Relaxed structures: R32 Ni3Se2(10-11) on I4/mcm W2B(211)

4 cells of Ni3Se2(10-11) on 2 of W2B(211), with [01-1-1] along [11-3]; the film is strained by −2.6% and −2.9% in the plane and +2.8% along its normal. The learned potential PET-MAD placed the film on the substrate, for up to three pairs of terminations. DFT then relaxed up to 6 Å on each side of the interface, with the rest of the substrate held and the rest of the film rigid, and the same atoms of each slab alone.

The interface (24 B, 36 Ni, 24 Se and 48 W atoms), relaxed in r2SCAN+rVV10:
132
Lattice="3.6976 7.2473 0 -5.4687 7.2473 0 0 0 38.4" pbc="T T F"
B 0.942 3.391 6.945
B 0.056 10.638 6.945
W -1.242 6.94 7.169
W 3.341 6.94 7.169
W -1.359 3.904 7.282
W -2.245 11.151 7.282
B -0.114 2.01 7.364
W -3.366 8.649 7.418
W 1.217 8.649 7.418
B -0.999 9.258 7.364
W -3.578 5.61 7.623
W 1.005 5.61 7.623
B -2.519 7.131 9.076
B 2.064 7.131 9.076
W 0.876 3.412 9.239
W -0.01 10.659 9.239
W -4.766 7.669 9.448
W -0.183 7.668 9.448
W -1.306 5.152 9.506
W -2.192 12.4 9.506
W -1.438 2.178 9.797
W -2.324 9.425 9.797
B -3.567 5.696 9.978
B 1.016 5.696 9.978
B -0.362 3.785 11.222
B -1.248 11.033 11.222
W -2.463 7.218 11.364
W 2.12 7.218 11.364
W 0.79 1.816 11.733
W -2.604 4.214 11.686
W 1.979 4.214 11.686
W -0.096 9.064 11.733
W -0.188 6.051 12.084
W -1.073 13.299 12.084
B -1.502 2.155 12.259
B -2.387 9.402 12.259
B -3.62 7.693 13.358
B 0.963 7.693 13.358
W -0.351 3.796 13.534
W -1.236 11.043 13.534
W -0.432 0.799 13.893
W -2.552 5.636 13.936
W 2.038 5.641 13.942
W -1.321 8.03 13.886
W -3.532 9.873 14.277
W 1.042 9.865 14.281
B -0.207 6.031 14.425
B -1.095 13.285 14.428
B -1.562 4.181 15.618
B -2.441 11.434 15.646
W -3.689 7.666 15.776
W 0.895 7.651 15.774
W 0.766 4.656 16.094
W -0.116 11.941 16.124
W -0.384 2.198 16.212
W -1.251 9.486 16.151
W -1.413 6.449 16.398
W 3.164 6.441 16.398
B -3.5 9.972 16.608
B 1.083 9.963 16.588
B -0.351 7.948 17.785
B -4.954 7.914 17.858
W -1.566 4.263 17.953
W -2.453 11.523 18.028
W -2.613 8.492 18.187
W 1.935 8.433 18.309
W 0.841 5.959 18.422
W -3.748 5.983 18.496
W 0.717 2.905 18.633
B 3.129 6.511 18.643
B -1.474 6.569 18.595
W -0.156 10.188 18.574
Ni -0.454 8.001 19.813
Ni 0.152 0.571 19.968
Se -1.252 3.095 20.29
Ni -1.5 5.63 20.264
Se -1.1 11.631 20.421
Ni 1.986 4.361 20.487
Se -3.237 8.44 20.618
Se 0.684 6.291 20.916
Ni 1.669 8.386 21.234
Ni -3.774 6.257 21.332
Ni -1.946 9.906 21.702
Ni -0.148 4.347 21.866
Se 3.545 7.15 22.563
Ni -1.94 7.623 22.599
Se -2.063 5.347 22.748
Se -0.054 9.008 22.749
Ni -0.219 11.291 22.73
Ni -0.229 2.137 22.759
Ni 1.733 5.78 22.836
Se 1.689 3.461 22.885
Se -1.128 2.713 24.819
Se 0.709 6.365 24.836
Se -2.936 8.149 24.789
Se -1.106 11.81 24.831
Ni 0.214 0.812 24.858
Ni 2.071 4.486 24.947
Ni -1.596 6.297 24.869
Ni 0.254 9.926 24.892
Ni -0.194 4.504 25.948
Ni -3.853 6.316 25.948
Ni 1.655 8.127 25.948
Ni -2.004 9.939 25.948
Ni -0.242 2.237 27.018
Ni 1.607 5.861 27.018
Ni -2.052 7.673 27.018
Ni -0.203 11.297 27.018
Se 1.654 3.545 27.068
Se -2.005 5.357 27.068
Se 3.502 7.169 27.068
Se -0.156 8.981 27.068
Se -1.145 2.82 29.11
Se 0.704 6.444 29.11
Se -2.955 8.256 29.11
Se -1.106 11.879 29.11
Ni 0.192 0.861 29.155
Ni 2.04 4.485 29.155
Ni -1.618 6.296 29.155
Ni 0.231 9.92 29.155
Ni -0.188 4.608 30.275
Ni -3.847 6.419 30.275
Ni 1.661 8.231 30.275
Ni -1.998 10.043 30.275
Ni -0.09 2.329 31.129
Ni 1.759 5.953 31.129
Ni -1.9 7.765 31.129
Ni -0.051 11.388 31.129
Se 1.68 3.706 31.492
Se -1.979 5.518 31.492
Se 3.529 7.33 31.492
Se -0.13 9.142 31.492

The strained slab of R32 Ni3Se2(10-11) alone (36 Ni and 24 Se atoms), relaxed in r2SCAN+rVV10:
60
Lattice="3.6976 7.2473 0 -5.4687 7.2473 0 0 0 25.6" pbc="T T F"
Se -0.825 2.495 7.284
Se 1.024 6.119 7.284
Se -2.635 7.931 7.285
Se -0.786 11.555 7.284
Ni -1.233 6.168 7.598
Ni -4.893 7.98 7.598
Ni 0.615 9.792 7.598
Ni -3.043 11.604 7.598
Ni 0.067 4.298 8.476
Ni -3.592 6.11 8.477
Ni 1.915 7.922 8.477
Ni -1.743 9.734 8.477
Ni -0.047 2.078 9.578
Se -1.771 5.166 9.64
Ni 1.801 5.702 9.578
Ni -1.857 7.514 9.578
Se 0.077 8.789 9.64
Se -3.581 10.601 9.64
Ni -0.008 11.137 9.578
Se -1.733 14.225 9.64
Se -0.944 2.616 11.675
Ni -1.406 6.177 11.733
Se 0.905 6.24 11.675
Ni -5.064 7.989 11.733
Se -2.753 8.052 11.675
Ni 0.443 9.801 11.733
Ni -3.216 11.613 11.733
Se -0.905 11.675 11.675
Ni -0.001 4.388 12.803
Ni -3.66 6.2 12.803
Ni 1.847 8.012 12.803
Ni -1.811 9.824 12.803
Ni -0.05 2.122 13.872
Se -1.813 5.242 13.922
Ni 1.799 5.746 13.872
Ni -1.86 7.558 13.872
Se 0.036 8.866 13.922
Se -3.623 10.678 13.922
Ni -0.011 11.181 13.872
Se -1.774 14.301 13.922
Se -0.952 2.705 15.964
Ni -1.426 6.181 16.009
Se 0.896 6.329 15.964
Ni -5.085 7.993 16.009
Se -2.763 8.14 15.964
Ni 0.423 9.805 16.009
Ni -3.236 11.617 16.009
Se -0.914 11.764 15.964
Ni 0.004 4.492 17.129
Ni -3.654 6.304 17.129
Ni 1.853 8.116 17.129
Ni -1.806 9.928 17.129
Ni 0.102 2.214 17.983
Ni 1.951 5.838 17.983
Ni -1.708 7.649 17.983
Ni 0.141 11.273 17.983
Se -1.786 5.403 18.346
Se 0.063 9.026 18.346
Se -3.596 10.838 18.346
Se -1.747 14.462 18.346
